Relaxed structures from a DFT study of one In atom on free-standing monolayer 1H-WSe2 with two Se vacancies, one in each face and as close as they can be

They can include metastable forms and reference structures, such as a clean host or a free molecule. Learned potentials proposed many of the starting structures, and made any amorphous part.

A slab (InSe52W27, net moment 1 μB), relaxed in r2SCAN+rVV10:
80
Lattice="14.8463 8.5715 0 -14.8463 8.5715 0 0 0 17" pbc="T T F"
Se 1.571 2.746 6.235
Se -1.615 2.803 6.208
Se -4.939 2.876 6.208
Se 4.918 2.864 6.218
Se -9.921 5.747 6.211
Se -6.608 5.743 6.211
Se -3.297 5.721 6.21
Se -0.005 5.714 6.211
Se 3.28 5.694 6.216
Se 6.603 5.735 6.215
Se 9.939 5.762 6.217
Se -11.705 8.596 6.235
Se -8.296 8.602 6.216
Se -4.957 8.604 6.213
Se -1.654 8.594 6.21
Se 1.649 8.585 6.211
Se 4.952 8.585 6.213
Se 8.288 8.599 6.212
Se 11.688 8.622 6.23
Se -6.599 11.459 6.215
Se -3.277 11.486 6.212
Se 0 11.464 6.208
Se 3.285 11.464 6.21
Se 6.595 11.451 6.21
Se -1.557 14.419 6.229
Se 1.599 14.379 6.208
W 1.357 0.809 7.895
W -1.405 0.94 7.873
W -6.598 3.833 7.873
W -3.287 3.808 7.872
W -0.022 3.801 7.882
W 3.259 3.779 7.879
W 6.587 3.827 7.877
W -11.587 6.689 7.882
W -8.27 6.693 7.875
W -4.949 6.689 7.872
W -1.65 6.68 7.874
W 1.64 6.672 7.875
W 4.939 6.672 7.875
W 8.27 6.694 7.875
W 11.607 6.726 7.878
W -9.966 9.541 7.879
W -6.62 9.55 7.875
W -0.001 9.549 7.873
W 3.297 9.549 7.872
W 6.614 9.541 7.873
W -3.298 9.565 7.873
W 9.95 9.556 7.872
W -4.935 12.423 7.875
W -1.616 12.447 7.872
W 1.633 12.429 7.872
W 4.939 12.41 7.874
W 0.089 15.492 7.872
Se -1.622 2.812 9.547
Se 1.574 2.766 9.536
Se -4.943 2.878 9.535
Se 4.924 2.867 9.539
Se -9.915 5.741 9.543
Se -6.606 5.742 9.535
Se -3.299 5.722 9.535
Se -0.007 5.723 9.543
Se 3.282 5.701 9.537
Se 6.604 5.737 9.535
Se 9.935 5.76 9.536
Se -11.686 8.589 9.536
Se -8.289 8.6 9.537
Se -4.955 8.604 9.532
Se -1.654 8.595 9.534
Se 1.649 8.588 9.535
Se 4.952 8.587 9.532
Se 8.286 8.6 9.534
Se 11.684 8.629 9.52
Se 6.596 11.45 9.534
Se -6.597 11.458 9.535
Se -3.276 11.484 9.534
Se 0 11.46 9.535
Se 3.285 11.462 9.535
Se -1.553 14.412 9.52
Se 1.603 14.369 9.547
In 0.015 0.033 10.792

A slab (InSe52W27, net moment 1 μB), relaxed in r2SCAN+rVV10:
80
Lattice="14.8463 8.5715 0 -14.8463 8.5715 0 0 0 17" pbc="T T F"
Se 3.297 6.004 6.724
Se -8.096 8.438 6.737
Se 1.681 3.143 6.784
Se -6.552 5.632 6.831
Se -3.263 5.613 6.84
Se 6.541 5.712 6.836
Se -0.006 5.782 6.837
Se -11.448 8.513 6.816
Se -4.919 8.5 6.836
Se 11.514 8.453 6.772
Se -1.673 8.563 6.827
Se 8.226 8.551 6.831
Se 1.604 8.685 6.824
Se 4.945 8.676 6.834
Se -6.665 11.377 6.837
Se -3.374 11.38 6.822
Se 6.603 11.44 6.828
Se 9.939 11.354 6.838
Se -0.074 11.456 6.839
Se 3.249 11.496 6.836
Se -5.044 14.223 6.835
Se -1.792 14.232 6.764
Se 1.487 14.343 6.842
Se 4.932 14.272 6.841
Se -1.552 2.637 6.882
Se 4.84 2.817 6.905
W 2.962 1.815 8.498
W -3.246 3.69 8.5
W 6.551 3.801 8.5
W -0.011 3.878 8.499
W 3.253 4.313 8.5
W -8.19 6.61 8.5
W -4.912 6.587 8.5
W 8.184 6.646 8.5
W -1.661 6.662 8.5
W 1.652 6.805 8.5
W 4.931 6.777 8.5
In -13.962 8.849 8.49
W 13.091 9.167 8.5
W -9.604 9.263 8.499
W -6.58 9.446 8.5
W 9.9 9.445 8.5
W -3.314 9.49 8.5
W -0.057 9.562 8.5
W 3.266 9.603 8.5
W 6.606 9.558 8.5
W -5.021 12.316 8.5
W 8.282 12.32 8.5
W -1.766 12.36 8.5
W 1.568 12.424 8.5
W 4.941 12.386 8.5
W -3.387 15.164 8.5
W -0.327 15.152 8.5
W 3.228 15.165 8.499
Se -1.551 2.636 10.117
Se 4.839 2.816 10.094
Se 1.681 3.141 10.213
Se -6.553 5.632 10.169
Se -3.263 5.613 10.16
Se 6.541 5.711 10.164
Se -0.006 5.781 10.163
Se -11.45 8.513 10.181
Se -4.919 8.5 10.165
Se 11.514 8.453 10.228
Se -1.673 8.562 10.174
Se 8.226 8.551 10.17
Se 1.604 8.685 10.176
Se 4.945 8.675 10.167
Se -6.665 11.377 10.163
Se -3.374 11.38 10.178
Se 6.603 11.44 10.173
Se 9.939 11.354 10.162
Se -0.074 11.457 10.161
Se 3.248 11.496 10.164
Se -5.043 14.223 10.165
Se -1.792 14.233 10.236
Se 1.487 14.344 10.157
Se 4.932 14.273 10.158
Se 3.297 6.003 10.276
Se -8.097 8.439 10.262
